Relaxed structures: amorphous Ge29Se36S35

A learned potential made each cell by melting and quenching, and DFT then relaxed it at 0 K.

A cell of the glass, with its volume free (29 Ge, 35 S and 36 Se atoms), relaxed in r2SCAN+rVV10:
100
Lattice="14.3154 0 0 0 14.3154 0 0 0 14.3154" pbc="T T T"
Ge 2.83 12.821 0.378
S 11.905 13.29 0.584
S 13.653 9.991 0.875
S 3.404 3.751 1.246
Se 2.157 1.913 1.542
S 10.29 10.405 1.534
S 0.189 4.913 1.606
S 12.599 5.624 1.591
Se 6.357 9.108 1.632
Se 0.913 13.304 1.667
S 4.51 13.119 1.825
S 11.07 2.192 1.925
Se 8.015 7.475 1.993
S 2.684 7.267 2.373
Ge 3.644 0.61 2.895
Ge 11.542 4.128 2.898
Ge 9.574 8.909 3.03
Se 9.693 13.373 3.04
Se 7.577 0.063 3.193
Ge 4.11 3.895 3.355
Ge 1.278 5.843 3.397
S 9.5 4.804 3.57
Se 5.786 5.52 3.636
S 5.451 9.285 3.622
S 5.197 1.969 3.728
Ge 10.956 0.904 3.777
Ge 4.32 7.377 3.885
S 11.195 7.801 4.089
S 13.024 0.197 4.264
S 13.11 3.719 4.428
Se 1.835 10.626 4.416
S 8.684 10.337 4.521
S 6.441 13.112 4.554
S 2.38 14.139 4.624
Se 12.61 10.651 4.652
Se 2.266 4.179 4.786
Se 14.255 7.063 4.907
Ge 9.958 6.27 5.197
Ge 1.632 8.555 5.601
Se 9.968 1.921 5.694
Ge 12.647 12.795 5.662
Ge 10.53 10.654 5.774
S 7.994 6.953 6
S 3.599 7.56 5.985
Ge 11.764 3.415 6.155
Se 2.884 1.136 6.312
S 10.631 12.727 6.645
Se 6.687 13.917 6.638
Ge 1.536 11.349 6.663
S 11.065 5.394 6.938
Se 6.784 10.196 7.291
Se 0.056 13.073 7.278
Ge 4.408 13.941 7.347
Ge 8.452 8.556 7.54
S 10.58 9.193 7.471
S 0.966 9.37 7.57
S 13.211 2.603 7.669
Se 3.608 11.742 7.759
Se 7.482 2.837 8.14
S 3.993 3.72 8.553
S 1.012 5.195 9.006
Se 7.651 5.007 9.066
S 12.236 3.174 9.377
Ge 5.573 2.405 9.47
Ge 6.287 9.45 9.512
Se 4.672 0.203 9.646
Se 4.148 8.283 9.551
Se 8.356 13.92 9.572
S 8.056 8.022 9.689
Se 1.186 1.334 9.837
Se 12.286 7.148 9.775
Ge 2.184 3.489 9.864
Ge 13.353 5.04 10.045
Se 4.566 6.472 10.906
Se 6.02 11.004 11.248
Ge 9.492 0.712 11.295
Ge 7.913 4.201 11.311
Ge 6.642 13.379 11.265
S 11.594 14.217 11.272
Se 9.937 3.007 11.691
Se 6.125 2.707 11.752
Se 0.743 8.589 11.936
Ge 13.03 7.285 12.038
Ge 1.706 1.447 12.174
Se 2.616 3.643 12.186
S 13.5 5.102 12.282
Se 10.952 10.729 12.256
S 0.092 12.274 12.359
Se 3.344 14.11 12.745
Se 8.046 5.879 13.014
S 4.756 7.391 12.976
Ge 10.854 12.974 12.956
Se 8.703 13.915 13.315
Se 14.011 1.577 13.397
S 11.392 7.575 13.534
Ge 0.672 10.388 13.461
Se 5.856 5.769 13.889
Ge 13.902 13.643 14.051
Ge 11.642 9.675 14.237
S 2.792 10.622 14.181

A cell of the glass, with its volume free (29 Ge, 35 S and 36 Se atoms), relaxed in r2SCAN+rVV10:
100
Lattice="14.4177 0 0 0 14.4177 0 0 0 14.4177" pbc="T T T"
S 12.734 3.265 0.044
Se 4.309 7.498 0.022
Se 9.804 11.58 0.242
Ge 9.003 13.778 0.358
S 4.944 9.508 0.643
S 7.789 6.093 0.681
Se 13.792 11.707 0.713
Se 3.457 12.783 0.679
Ge 11.788 6.918 0.839
S 10.31 8.613 1.012
Se 6.759 13.994 1.145
S 10.455 0.786 1.304
S 13.896 7.472 1.296
S 0.609 0.42 1.678
Ge 1.31 12.696 1.695
Se 2.516 1.477 1.917
S 11.455 5.491 2.546
Ge 9.665 11.211 2.572
Se 5.137 3.995 3.003
Ge 13.48 6.244 3.13
S 0.679 4.695 3.212
Se 7.974 9.568 3.161
S 5.406 11.681 3.158
S 11.656 10.807 3.539
S 8.457 2.616 3.577
S 9.203 13.085 3.72
Se 7.208 4.422 3.92
Se 2.823 6.964 3.924
Se 1.514 11.825 3.906
Se 4.737 8.307 4.239
Ge 2.753 1.461 4.288
S 6.743 10.773 4.515
Ge 3.75 12.319 4.543
Se 3.803 3.474 4.891
S 13.482 7.555 4.937
Ge 10.741 12.164 5.088
S 4.184 0.014 5.157
Ge 0.262 3.916 5.264
Se 0.69 1.593 5.472
Se 9.389 2.109 5.482
Se 12.33 4.021 5.627
Se 12.402 13.602 5.897
Ge 2.751 6.421 6.231
Ge 12.22 6.304 6.302
Se 9.931 6.935 6.339
Se 8.221 0.217 6.352
Ge 4.331 9.294 6.361
S 9.6 10.868 6.498
S 4.058 11.5 6.584
S 1.1 5.101 6.977
Se 4.784 5.471 7.042
S 2.485 8.392 7.245
S 6.213 9.041 7.595
Se 13.12 10.405 7.877
Se 11.226 1.897 8.22
Ge 11.946 14.037 8.213
Ge 10.843 10.86 8.331
Ge 7.694 0.923 8.533
Ge 5.765 7.065 8.512
Se 7.554 5.442 8.616
Se 12.759 6.701 8.568
Ge 10.434 7.241 8.642
Se 5.777 2.296 8.875
S 10.498 12.806 9.376
Se 14.015 13.928 9.366
S 3.175 14.153 9.476
S 1.765 10.83 9.594
Se 9.804 9.269 9.716
Ge 14.077 11.564 9.701
Se 6.917 13.376 9.662
Se 9.5 1.904 9.765
S 3.144 4.083 9.964
S 9.197 5.897 9.974
Ge 5.164 0.442 10.192
Se 4.531 7.767 10.411
Se 13.73 3.971 10.786
Ge 2.775 12.409 10.807
Ge 3.987 5.666 11.312
Ge 1.545 4.031 11.529
S 13.131 10.787 11.607
Se 4.722 11.453 11.77
Se 12.04 0.72 12.186
S 1.315 13.206 12.303
S 5.777 4.834 12.375
Se 4.786 1.03 12.471
S 7.652 8.234 12.522
Ge 13.627 2.417 12.597
S 2.191 5.873 12.633
S 8.619 14.238 12.602
Se 1.535 2.101 12.902
Ge 0.354 11.33 13.016
Se 11.116 6.315 13.065
S 9.23 3.265 13.172
S 1.8 9.627 13.268
Ge 6.339 6.674 13.505
Ge 6.875 0.852 13.555
Ge 3.621 10.793 13.794
Ge 10.968 1.977 13.921
Ge 9.168 7.394 13.925
S 7.711 2.786 14.409

A cell of the glass, with its volume free (29 Ge, 35 S and 36 Se atoms), relaxed in r2SCAN+rVV10:
100
Lattice="14.4352 0 0 0 14.4352 0 0 0 14.4352" pbc="T T T"
Ge 6.812 8.623 0.541
Se 4.493 11.948 0.714
S 11.251 12.782 0.72
S 13.752 4.323 1.031
Ge 14.258 6.514 0.992
Se 5.014 14.212 0.956
Se 2.175 6.728 1.116
Ge 13.435 12.888 1.239
S 14.132 0.588 1.547
Ge 2.276 12.007 1.556
Ge 2.991 4.568 1.669
Se 5.362 4.793 1.664
Se 7.801 12.566 1.976
S 11.067 1.8 2.181
Se 12.915 7.642 2.572
Se 2.08 9.895 2.64
S 6.747 8.846 2.76
Ge 11.112 11.954 2.81
S 10.18 9.925 2.99
Ge 8.058 10.595 3.232
S 13.3 11.74 3.15
Se 2.029 13.74 3.193
Se 12.958 1.191 3.275
S 2.149 3.774 3.582
Se 7.729 1.654 3.766
Ge 9.908 2.544 3.93
Ge 8.358 13.814 3.916
S 9.798 4.78 4.07
S 13.435 4.417 4.525
Ge 13.665 6.614 4.537
Se 3.728 12.795 4.529
S 10.452 13.329 4.473
Se 4.8 6.174 4.745
Ge 2.537 10.763 4.797
S 1.341 7.276 4.888
Ge 2.548 5.399 5.092
S 7.626 11.053 5.422
Ge 11.445 4.365 5.548
S 6.97 12.993 5.476
S 11.043 2.171 5.84
Se 0.43 10.976 5.9
Se 12.012 7.585 5.976
S 3.817 9.368 6.004
S 1.336 0.771 6.211
Se 4.773 2.215 6.388
S 7.053 8.103 6.668
Ge 6.089 6.095 6.765
S 7.545 4.378 6.975
Se 1.661 4.598 7.101
Ge 2.568 2.423 7.172
Se 11.651 5.776 7.425
S 14.433 0.382 7.692
Se 9.881 9.611 7.794
Ge 1.198 10.224 7.985
Se 3.591 10.359 7.963
Ge 5.802 3.538 8.11
S 8.532 7.967 8.188
Se 9.034 13.625 8.335
Se 0.55 7.965 8.384
Se 4.795 5.612 8.671
Se 4.792 13.589 8.701
Ge 8.883 11.392 9.107
Se 1.185 13.656 9.222
S 2.513 2.223 9.396
S 6.778 10.736 9.359
Se 0.221 11.582 9.684
Ge 4.379 1.126 9.925
S 6.248 2.37 9.945
Se 11.367 3.581 9.914
Se 12.424 14.348 10.191
Ge 10.162 13.748 10.417
Ge 5.685 12.337 10.483
Se 11.433 7.334 10.624
Se 0.921 8.249 10.707
S 8.289 5.058 10.954
S 6.488 8.056 11.014
S 9.946 11.629 11.072
Ge 10.479 5.268 11.346
Ge 11.559 1.742 11.388
S 4.219 10.989 11.533
Ge 13.567 7.057 11.679
Se 0.003 4.88 11.767
S 9.545 0.894 11.883
Se 3.499 0.574 12.048
S 6.93 13.45 11.999
S 4.967 5.235 12.326
Ge 6.948 6.286 12.298
Ge 5.695 9.572 12.454
S 12.927 1.854 13.135
Ge 5.532 0.353 13.18
Ge 12.975 4.05 13.414
S 6.666 2.255 13.544
S 10.891 4.862 13.493
Se 7.573 10.453 13.672
Se 13.425 8.043 13.812
Ge 5.041 3.747 13.987
S 4.709 8.547 14.182
Se 0.682 12.104 14.204
Se 2.799 2.997 14.326
Se 8.025 6.646 14.379

A cell of the glass, with its volume free (29 Ge, 35 S and 36 Se atoms), relaxed in r2SCAN+rVV10:
100
Lattice="14.4938 0 0 0 14.4938 0 0 0 14.4938" pbc="T T T"
Se 2.196 5.906 0.216
Se 5.398 6.922 0.504
Se 1.927 8.22 0.511
Se 13.24 12.12 0.545
Ge 5.863 4.592 0.722
S 2.942 13.424 0.667
Se 1.219 0.278 0.797
Se 9.371 10.014 0.812
Ge 11.355 13.503 0.873
Se 12.148 1.236 1.01
S 12.764 5.887 1.01
Se 7.459 11.293 1.275
S 4.194 3.31 1.539
Se 8.031 4.36 1.615
Se 10.52 2.111 2.513
S 10.363 12.869 2.753
Ge 13.52 6.607 2.942
S 6.651 1.422 3.198
S 13.242 8.814 3.28
Ge 4.918 2.745 3.579
S 1.069 5.949 3.558
S 5.527 9.548 3.791
Ge 10.67 0.238 3.939
Ge 7.643 4.862 3.888
Se 8.399 7.1 4.043
Se 1.959 9.633 4.077
S 3.039 1.82 4.468
S 12.01 5.907 4.455
Se 5.229 13.27 4.508
S 5.524 4.652 4.609
S 12.747 0.137 4.785
Se 7.285 10.332 4.879
Ge 7.729 1.615 5.147
Se 9.141 3.508 5.128
Ge 1.404 7.561 5.083
S 1.603 12.898 5.106
Ge 12.452 7.968 5.217
Ge 3.918 9.216 5.329
Ge 3.346 14.296 5.472
S 9.044 14.368 5.452
S 10.734 9.142 5.981
S 3.351 7.192 6.133
Ge 9.149 7.565 6.245
Ge 5.927 11.789 6.204
Se 14.247 7.822 6.757
S 12.993 11.612 6.78
Ge 12.631 0.791 6.899
S 6.443 2.057 6.917
S 12.367 2.993 6.98
S 4.392 10.47 7.114
Ge 0.462 12.675 7.063
S 9.863 5.916 7.574
S 0.159 0.286 7.745
Se 7.587 8.542 7.738
Se 3.539 14.288 7.833
Se 7.102 12.771 8.018
Ge 5.844 0.292 8.147
Se 10.896 14.431 8.28
Se 1.661 11.269 8.601
Ge 11.925 12.361 8.615
S 10.198 11.027 9.12
Ge 11.969 3.213 9.194
Ge 8.625 6.955 9.164
Se 2.58 2.5 9.289
Se 9.605 3.059 9.513
S 13.233 9.059 9.665
Se 12.804 5.284 9.954
Se 6.895 5.628 10.062
S 5.99 1.134 10.202
Ge 14.488 10.837 10.24
Se 13.332 1.764 10.486
Ge 11.218 9.59 10.488
Se 13.214 12.773 10.535
Se 2.074 4.293 10.702
Ge 3.784 1.09 10.797
Se 9.931 7.683 11.001
Ge 14.256 3.831 11.145
Se 4.387 9.907 11.186
S 3.266 13.42 11.253
Se 3.558 7.755 11.495
S 9.527 2.863 11.714
S 8.021 10.975 11.983
S 14.233 7.098 12.288
Ge 7.517 5.447 12.354
Se 1.012 10.684 12.373
S 9.665 4.706 12.563
S 11.658 10.205 12.585
Ge 1.537 8.408 12.656
S 3.516 1.792 12.9
Se 6.023 3.765 13.001
S 13.905 3.656 13.343
S 4.579 10.642 13.283
Ge 9.81 11.205 13.31
Ge 3.964 14.115 13.284
Ge 6.588 11.61 13.569
S 9.993 13.411 13.584
Se 6.289 13.962 13.681
Se 7.353 7.385 13.766
Se 14.245 13.813 13.752
Ge 14.444 5.683 14.024

A cell of the glass, with its volume free (29 Ge, 35 S and 36 Se atoms), relaxed in r2SCAN+rVV10:
100
Lattice="14.0991 0 0 0 14.0991 0 0 0 14.0991" pbc="T T T"
S 9.294 0.471 0.208
Ge 12.597 8.235 0.299
Se 5.694 1.929 0.377
S 0.698 8.692 0.369
S 8.578 10.941 0.418
Se 5.001 9.866 0.452
S 5.601 5.673 0.563
Ge 7.612 6.692 0.587
Se 8.905 4.698 0.699
Ge 1.184 13.708 0.891
Ge 3.495 2.099 1.394
Ge 11.763 11.238 1.933
Se 2.475 4.228 2.088
S 2.866 12.851 2.136
Se 13.7 0.778 2.221
Se 11.484 8.844 2.243
Se 7.961 8.183 2.407
Ge 9.398 14.013 2.374
Ge 5.767 9.043 2.504
Se 4.143 7.347 2.93
S 13.639 11.302 3.146
Se 3.436 0.57 3.233
S 10.642 1.6 3.201
S 10.076 12.056 3.19
Se 7.268 0.005 3.405
Se 7.135 2.348 3.407
S 5.853 10.702 4.036
Ge 13.733 13.326 4.016
Ge 1.826 4.248 4.373
S 6.954 5.293 4.444
Ge 9.174 2.548 4.616
S 10.194 4.556 4.67
S 2.571 9.497 4.847
Ge 5.154 6.515 4.868
S 0.743 6.127 5.033
Se 0.425 2.483 5.118
Se 9.573 8.179 5.396
Se 1.429 12.94 5.536
Ge 8.75 5.962 5.629
S 12.232 13.97 5.593
Ge 4.591 9.844 5.656
Se 3.794 4.672 5.845
S 5.348 1.434 5.994
Se 13.473 9.233 5.962
S 10.409 11.123 6.43
S 5.61 7.973 6.454
S 7.272 12.477 6.627
Ge 1.548 9.545 6.805
Se 9.108 1.815 6.885
Ge 1.92 5.923 6.934
Ge 13.786 13.371 7.089
Ge 7.094 0.577 7.154
Se 3.627 1.106 7.366
Ge 14.041 2.921 7.44
S 4.418 11.243 7.418
Ge 12.094 10.241 7.589
S 12.041 3.881 7.762
Ge 9.44 8.152 7.769
Se 8.559 5.945 8.004
S 2.409 11.246 8.017
Ge 8.788 11.504 7.971
Se 2.383 7.808 8.207
Se 1.473 4.305 8.588
S 7.9 9.549 8.607
Se 0.163 0.928 8.72
S 5.223 4.344 8.748
S 13.32 11.771 8.665
S 11.345 8.594 8.906
Ge 4.804 2.167 9.132
S 6.662 0.911 9.314
Se 9.52 13.156 9.5
Ge 11.834 3.791 10.03
Se 10.612 5.753 10.68
Se 10.379 2.03 10.79
S 0.082 7.136 10.834
Ge 5.112 4.921 10.917
S 3.845 1.823 11.118
Se 4.618 7.24 11.111
S 1.788 10.184 11.223
Se 13.883 3.652 11.268
Se 6.447 10.994 11.353
Se 10.326 12.093 11.426
Se 7.187 4.023 11.583
Se 3.229 3.841 11.867
Ge 12.255 6.858 11.935
Se 11.998 0.787 11.987
Ge 1.298 8.283 12.341
Se 6.533 13.101 12.386
S 11.651 8.943 12.502
S 2.588 11.491 12.546
S 7.927 7.828 12.778
Se 3.189 6.972 12.97
Se 12.874 2.6 13.128
Ge 8.741 12.712 13.169
Ge 7.054 9.817 13.337
Se 0.428 12.116 13.41
S 2.21 1.281 13.88
Ge 6.791 3.959 13.922
S 12.461 6.028 14.017
S 11.903 12.111 14.082

A cell of the glass, with its volume free (29 Ge, 35 S and 36 Se atoms), relaxed in r2SCAN+rVV10:
100
Lattice="14.2903 0 0 0 14.2903 0 0 0 14.2903" pbc="T T T"
Se 5.389 9.171 0
S 0.222 0.116 0.344
Se 3.071 9.382 0.351
Se 10.827 13.174 0.546
S 10.607 6.239 0.665
Ge 9.086 11.552 0.861
S 14.157 8.855 0.997
Se 9.704 9.278 0.989
Se 12.384 2.842 1.113
Ge 0.252 6.695 1.514
Ge 7.281 2.906 1.824
Se 2.585 6.554 1.925
S 8.792 1.267 2.098
Ge 11.518 4.827 2.101
S 8.142 4.913 2.527
Ge 0.841 13.981 2.464
S 3.035 0.021 2.572
Se 7.738 12.095 2.734
S 0.101 11.903 2.799
S 5.51 2.194 3.017
S 1.808 3.352 3.23
Se 10.097 9.17 3.296
Se 13.194 5.997 3.353
Se 6.144 8.441 3.395
S 9.834 4.522 3.594
Ge 7.923 9.967 3.842
S 13.865 0.846 3.901
Ge 2.721 5.251 3.909
S 4.953 5.404 4.039
S 8.805 1.282 4.152
Ge 6.641 1.4 4.715
Ge 3.509 13.759 4.686
Ge 0.909 11.421 4.828
S 0.38 9.264 4.908
Ge 1.011 2.159 4.954
S 3.124 11.572 4.993
Se 5.789 13.536 5.223
S 11.195 13.625 5.545
S 1.613 6.084 5.615
S 11.994 3.122 5.753
Ge 6.252 8.142 5.761
Ge 5.794 4.733 5.995
Se 2.751 1.131 6.197
Se 7.668 10.012 6.215
S 7.37 6.279 6.353
S 6.814 2.805 6.453
Se 14.041 3.272 6.642
Se 0.409 12.667 6.767
Ge 13.625 9.134 6.883
S 11.712 10.297 6.896
Ge 12.389 12.406 6.98
Se 12.827 6.924 7.107
Se 4.255 8.521 7.056
S 8.284 13.979 7.187
Ge 3.095 6.449 7.259
Ge 10.43 0.323 7.399
Se 10.624 2.727 7.388
S 4.311 4.627 7.634
S 0.78 9.634 8.546
Se 5.103 0.534 8.688
Se 11.878 13.576 8.993
Se 1.723 5.933 9.121
Ge 7.16 13.724 9.107
Se 12.371 7.329 9.413
Se 6.91 11.402 9.511
S 7.556 7.506 9.738
Se 9.249 11.22 9.667
Ge 0.404 7.78 9.755
S 7.019 3.669 10.582
S 8.331 0.281 10.817
Ge 4.082 0.631 10.812
S 1.969 14.128 10.8
S 14.18 2.858 10.857
Se 3.834 10.305 10.917
Ge 6.794 5.855 11.052
S 3.556 2.788 11.279
S 7.453 8.77 11.359
Se 4.542 6.488 11.453
Ge 9.169 12.592 11.612
Se 12.695 1.434 11.686
Ge 1.613 1.813 11.797
S 11.522 4.759 11.845
S 1.246 7.778 11.828
Ge 5.25 8.683 11.968
Se 11.945 8.414 12.328
Se 5.385 13.725 12.393
Se 0.395 11.309 12.645
Se 11.348 12.697 12.594
Ge 7.778 3.704 12.706
S 8.079 5.902 12.894
Ge 2.786 11.026 12.932
Ge 14.148 9.041 13.036
Ge 11.545 2.954 13.169
Se 7.704 11.634 13.211
Ge 12.139 6.263 13.35
Se 9.35 2.071 13.36
S 14.162 5.533 13.949
Se 3.739 13.021 13.861
Se 6.012 3.019 14.126
Se 1.501 1.892 14.18
